Relaxed structures: amorphous Ca40Al37Si23 oxide

A learned potential made each cell by melting and quenching, and DFT then relaxed it at 0 K.

A cell of the glass, with its volume free (Al16Ca17O61Si10), relaxed in r2SCAN+rVV10:
104
Lattice="11.0108 0 0 0 11.0108 0 0 0 11.0108" pbc="T T T"
Si 7.585 3.803 0.004
Al 9.782 0.134 0.282
O 8.36 7.7 0.402
O 10.348 9.43 0.447
O 6.587 2.727 0.662
O 0.479 5.814 0.728
O 8.719 4.422 0.975
Ca 4.744 4.414 1.122
Si 8.967 8.933 1.249
O 8.209 10.377 1.186
Ca 6.265 0.585 1.341
O 4.164 9.891 1.264
O 5.577 6.581 1.403
O 2.053 0.986 1.457
O 9.939 1.42 1.453
Al 9.892 3.172 1.609
O 2.607 4.741 2.134
Si 1.057 5.257 2.167
Ca 8.552 6.241 2.331
Al 3.156 10.848 2.349
O 0.25 3.86 2.479
O 9.23 8.389 2.74
O 4.329 1.048 2.946
O 8.712 3.028 2.994
Si 5.507 6.542 3.03
Ca 2.133 2.586 3.307
O 5.319 4.872 3.27
O 0.837 6.416 3.284
Ca 9.031 0.868 3.489
Ca 0.337 8.89 3.545
O 2.263 9.957 3.482
O 6.911 0.09 3.627
O 6.912 6.984 3.727
O 4.286 7.359 3.687
Al 5.447 0.68 4.265
Ca 2.837 5.838 4.293
Si 8.713 3.773 4.408
O 9.143 5.336 4.355
Ca 7.591 9.019 4.493
O 9.831 10.242 4.641
O 3.44 3.767 4.772
Al 5.294 3.872 4.794
O 7.177 3.769 4.998
Ca 3.349 8.833 5.087
O 5.314 2.097 5.381
O 9.578 2.754 5.37
O 4.65 10.676 5.501
O 0.883 4.246 5.584
O 1.016 8.209 5.607
O 2.348 1.639 5.709
Ca 10.791 6.24 5.655
O 5.261 5.283 5.919
Ca 7.376 5.959 5.904
Al 3.955 1.164 6.162
Al 2.309 3.404 6.163
Al 9.651 10.039 6.335
O 6.296 8.222 6.54
O 9.013 8.35 6.479
O 3.159 6.779 6.598
Al 10.687 3.416 6.746
Ca 7.766 2.378 6.874
O 8.381 0.017 7.006
Si 4.194 5.663 7.039
O 9.645 4.846 7.076
Si 1.143 8.815 7.115
O 0.105 10.088 7.293
O 3.402 4.253 7.38
O 2.645 9.413 7.361
Al 7.654 8.245 7.615
O 1.385 3.015 7.734
Ca 5.016 9.739 7.688
O 7.096 4.419 7.813
Ca 1.478 0.742 7.911
O 3.886 1.025 7.882
O 10.038 2.209 7.888
O 0.753 7.737 8.268
O 6.512 1.236 8.428
Al 8.701 5.066 8.546
O 4.826 6.018 8.535
O 8.041 6.79 8.55
Al 7.793 0.063 8.664
Al 2.648 3.536 8.938
Al 5.803 4.578 8.938
O 7.314 9.392 8.931
Ca 2.778 7.268 8.982
Al 4.968 1.597 9.144
O 4.615 3.338 9.415
O 10.174 5.575 9.546
Al 9.921 2.209 9.607
Ca 9.948 7.801 9.633
O 8.477 3.416 9.679
O 1.864 4.951 9.725
O 4.383 8.762 9.814
O 8.846 0.73 9.907
O 2.49 2.143 10.058
O 0.247 0.832 10.27
O 2.45 10.545 10.313
O 4.968 0.337 10.378
Si 0.346 4.881 10.383
Ca 6.372 7.419 10.426
O 6.574 5.003 10.469
Si 3.987 10.068 10.683
O 10.866 3.357 10.763
Si 1.772 0.959 10.868

A cell of the glass, with its volume free (Al16Ca17O61Si10), relaxed in r2SCAN+rVV10:
104
Lattice="10.9788 0 0 0 10.9788 0 0 0 10.9788" pbc="T T T"
O 8.729 2.583 0.366
Ca 0.166 2.183 0.544
O 5.591 6.325 0.615
O 4.316 2.572 0.746
Ca 1.35 7.025 0.693
O 5.288 0.113 0.82
Al 2.864 3.536 0.792
Si 6.658 5.069 0.848
O 8.188 5.572 0.771
O 8.093 10.93 0.88
O 1.278 0.038 1.01
Al 6.625 9.967 0.96
O 2.943 5.271 1.369
Si 8.375 1.445 1.502
O 10.1 7.853 1.723
Al 5.264 1.598 1.839
O 2.456 8.479 1.923
Ca 3.256 10.614 1.896
O 6.963 1.879 2.22
O 1.733 3.117 2.196
O 5.95 4.557 2.216
Al 4.466 5.587 2.301
O 9.728 1.426 2.394
O 6.847 8.956 2.37
O 0.438 5.755 2.666
Ca 0.101 9.99 2.829
Si 10.306 6.898 3.018
Al 1.859 4.711 3.066
O 4.827 7.103 3.128
O 4.419 1.394 3.341
Si 5.764 8.402 3.409
Al 3.09 8.397 3.521
O 4.549 9.493 3.536
O 3.635 4.664 3.671
O 8.962 6.418 3.852
Ca 9.766 3.085 3.964
Ca 5.684 3.254 4.14
O 10.901 7.953 4.139
O 2.074 9.933 4.108
Ca 2.598 2.264 4.414
O 7.674 3.919 4.493
O 2.567 7.212 4.669
O 1.231 4.23 4.792
O 10.056 10.349 4.781
O 6.463 8.386 4.864
Ca 8.712 8.557 4.98
Al 8.371 5.343 5.132
Al 1.095 7.726 5.419
Ca 5.577 10.729 5.357
O 9.289 1.795 5.594
Si 2.133 10.325 5.728
Ca 3.107 5.278 5.821
O 1.673 0.88 5.915
O 9.69 4.502 5.929
Si 9.563 0.289 5.994
O 6.02 1.839 6.052
O 3.832 3.178 6.142
Al 0.344 4.786 6.286
O 3.646 10.124 6.28
O 8.048 10.518 6.323
O 0.533 6.521 6.529
O 1.231 9.138 6.472
O 7.487 5.853 6.558
Ca 7.903 3.066 6.76
Ca 5.745 7.487 6.754
Si 4.922 2.457 7.089
O 8.192 8.131 7.284
O 10.331 0.259 7.433
O 3.704 6.775 7.353
O 1.131 4.126 7.709
O 6.031 9.582 7.668
Si 7.644 9.638 7.681
O 5.821 3.587 7.926
Ca 1.364 1.76 8.046
Al 8.128 6.464 8.139
O 4.386 1.421 8.22
Ca 0.307 7.986 8.323
Ca 3.934 10.13 8.488
O 7.932 1.809 8.817
Al 9.458 0.71 8.926
Si 3.402 6.55 8.919
O 6.456 6.489 8.943
O 8.566 4.722 9.015
O 8.426 10.181 8.956
Al 5.751 4.823 9.133
O 10.377 2.369 9.206
O 1.822 6.356 9.321
Al 1.156 4.611 9.415
O 4.089 5.178 9.42
O 9.303 7.117 9.39
O 1.973 10.876 9.372
Al 8.831 3.073 9.649
O 4.074 7.866 9.685
Ca 5.813 1.859 9.925
O 10.398 0.086 10.326
O 1.934 3.307 10.31
Al 5.709 7.496 10.288
Al 9.309 5.679 10.411
O 0.605 8.813 10.404
Si 0.916 10.41 10.502
O 6.419 4.038 10.559
O 10.887 5.042 10.6
O 6.698 8.832 10.643
Ca 9.162 9.002 10.816

A cell of the glass, with its volume free (Al14Ca16O57Si10), relaxed in r2SCAN+rVV10:
97
Lattice="10.8221 0 0 0 10.8221 0 0 0 10.8221" pbc="T T T"
Si 10.149 3.689 0.095
Si 5.88 5.241 0.161
O 9.962 0.242 0.259
Ca 2.854 3.052 0.291
O 8.65 3.142 0.288
O 7.315 5.59 0.822
O 1.179 6.468 1.044
Ca 7.92 0.21 1.089
O 1.707 0.946 1.125
O 4.937 4.239 1.059
Al 0.129 7.882 1.068
Al 2.39 10.074 1.232
O 5.477 0.073 1.3
Ca 5.618 8.484 1.393
O 10.678 4.093 1.58
O 9.435 7.361 1.838
O 0.955 9.192 1.8
Al 1.146 5.161 2.16
O 2.501 4.101 2.402
Ca 8.587 4.771 2.432
O 3.531 9.456 2.36
O 7.529 9.135 2.551
Al 4.272 3.969 2.655
Al 5.5 0.968 2.847
O 4.278 2.243 2.946
Si 8.369 7.842 3.004
O 7.222 1.225 3.099
O 7.343 6.621 3.299
O 0.572 5.858 3.665
Ca 1.921 2.299 3.884
O 4.783 5.049 3.893
Si 3.93 9.432 3.902
O 4.768 8.027 4.033
Ca 0.467 8.852 4.143
O 4.936 10.694 4.204
O 10.487 3.422 4.338
Al 6.414 5.512 4.301
O 7.504 4.202 4.377
O 9.159 8.19 4.386
Ca 7.907 10.28 4.503
O 10.186 0.167 4.601
Ca 8.497 2.315 4.6
Si 0.397 4.753 4.847
O 2.608 9.491 4.834
O 1.825 4.309 5.492
Ca 3.407 5.95 5.502
Al 5.508 7.958 5.637
O 1.38 1.498 5.831
O 6.174 6.318 5.864
O 6.731 9.095 5.939
Si 0.205 0.412 5.97
O 1.471 7.297 6.016
O 7.451 1.047 6.12
O 10.378 5.425 6.117
Ca 8.204 7.465 6.41
Ca 5.441 0.145 6.549
O 0.717 9.791 6.525
O 4.082 8.227 6.583
Al 2.339 8.838 6.551
Si 0.367 6.589 6.989
O 10.069 1.083 7.152
O 4.967 2.351 7.301
Ca 0.508 3.01 7.267
Ca 6.081 4.247 7.353
Al 8.342 1.108 7.598
O 10.058 7.524 7.587
O 3.326 0.397 7.748
O 4.088 5.477 7.67
Si 3.736 1.918 8.215
O 1.189 5.765 8.154
O 8.129 2.728 8.266
O 2.553 3.066 8.263
O 2.295 8.705 8.349
O 7.105 7.806 8.449
O 8.228 10.304 8.38
Al 2.737 4.827 8.483
Ca 10.481 9.482 8.682
Ca 4.507 7.596 8.75
Si 7.124 9.312 9.103
O 5.61 9.985 9.054
Al 2.649 10.237 9.064
O 1.159 0.238 9.467
O 6.313 4.309 9.651
O 4.074 1.673 9.813
Al 7.406 2.873 9.857
O 10.211 5.025 10.005
Al 0.869 6.081 10.068
O 6.733 1.346 10.249
O 2.354 5.03 10.158
Ca 8.468 6.902 10.228
O 10.746 7.7 10.155
O 0.384 2.558 10.338
Al 5.227 0.416 10.402
O 3.424 9.938 10.603
O 5.168 6.668 10.684
O 7.508 9.042 10.656
Si 0.507 0.947 10.782

A cell of the glass, with its volume free (Al16Ca17O61Si10), relaxed in r2SCAN+rVV10:
104
Lattice="11.2604 0 0 0 11.2604 0 0 0 11.2604" pbc="T T T"
O 7.692 7.377 0.049
Si 7.56 9.013 0.321
O 3.188 9.266 0.341
Al 4.663 10.232 0.327
O 10.394 7.15 0.555
O 4.794 4.206 0.651
Ca 2.555 4.398 0.786
O 11.21 0.094 0.899
Ca 5.739 6.178 0.878
O 2.796 1.939 1.131
Si 5.829 3.1 1.082
O 7.266 3.874 1.387
O 8.893 1.672 1.562
O 7.634 9.503 1.845
O 3.329 6.437 1.914
Ca 1.913 8.281 1.935
O 4.676 11.055 1.86
Al 10.377 0.931 2.127
Al 3.876 1.336 2.333
O 5.408 2.257 2.401
Al 8.419 3.122 2.466
Ca 6.852 0.332 2.567
O 0.993 4.793 2.606
O 0.175 2.195 2.719
O 9.725 4.209 2.765
O 0 8.693 2.766
Ca 10.168 6.608 3.044
O 5.616 6.854 3.123
Si 11.235 3.741 3.184
Si 3.963 6.968 3.297
O 3.527 8.514 3.48
O 10.175 11.153 3.551
O 8.097 6.421 3.684
Ca 7.354 8.527 3.767
O 7.841 2.269 3.897
Si 10.742 9.625 3.936
O 3.319 1.169 4.01
Al 6.603 5.911 4.282
Ca 1.128 1.161 4.463
O 6.503 10.5 4.466
O 6.202 4.263 4.582
O 3.717 6.12 4.67
O 9.515 8.873 4.667
Ca 4.252 10.306 4.688
O 11.162 3.493 4.881
O 0.72 10.046 4.962
Si 7.316 3.214 5.099
O 10.503 5.987 5.306
Ca 8.473 10.73 5.514
O 8.618 3.991 5.692
Ca 4.271 2.451 5.755
Si 10.175 4.512 5.761
O 6.197 6.836 5.862
Al 4.351 6.88 6.08
O 6.516 2.371 6.231
O 3.942 8.573 6.399
O 0.825 0.892 6.65
Al 0.45 10.402 6.672
O 3.95 0.418 6.818
Ca 10.212 7.663 6.877
O 7.68 8.826 6.978
O 8.774 0.955 7.063
O 2.626 3.106 7.188
Si 7.109 7.342 7.214
O 1.21 7.429 7.225
O 10.226 9.889 7.256
O 10.428 4.349 7.419
Al 2.38 0.631 7.531
O 3.897 5.967 7.502
O 8.241 6.209 7.531
Al 2.495 8.516 7.464
Al 7.409 1.833 7.634
Ca 1.634 5.274 7.606
O 1.891 10.148 7.671
Ca 10.576 1.912 8
Ca 5.048 10.067 8.155
Al 8.854 4.747 8.351
O 6.076 7.466 8.441
O 8.11 3.168 8.495
Ca 8.557 10.439 8.56
O 6.525 0.703 8.669
Si 2.848 2.94 8.818
Al 4.551 6.809 8.862
O 3.493 8.337 8.933
O 2.043 1.473 9.065
O 4.422 2.689 9.095
O 10.213 7.32 9.375
O 2.129 4.134 9.612
O 9.866 0.784 9.801
Al 5.323 1.399 9.803
O 8.971 4.96 10.102
O 4.319 0.015 10.191
O 0.201 9.436 10.448
O 4.262 6.585 10.539
Si 11.254 7.832 10.555
Al 3.062 7.868 10.582
Ca 8.488 2.613 10.696
Al 9.144 6.584 10.673
O 1.479 7.197 10.751
O 8.744 9.784 10.758
Al 10.284 10.691 10.852
O 6.084 9.399 10.994
Ca 2.023 0.362 11.07
O 6.265 2.014 11.164
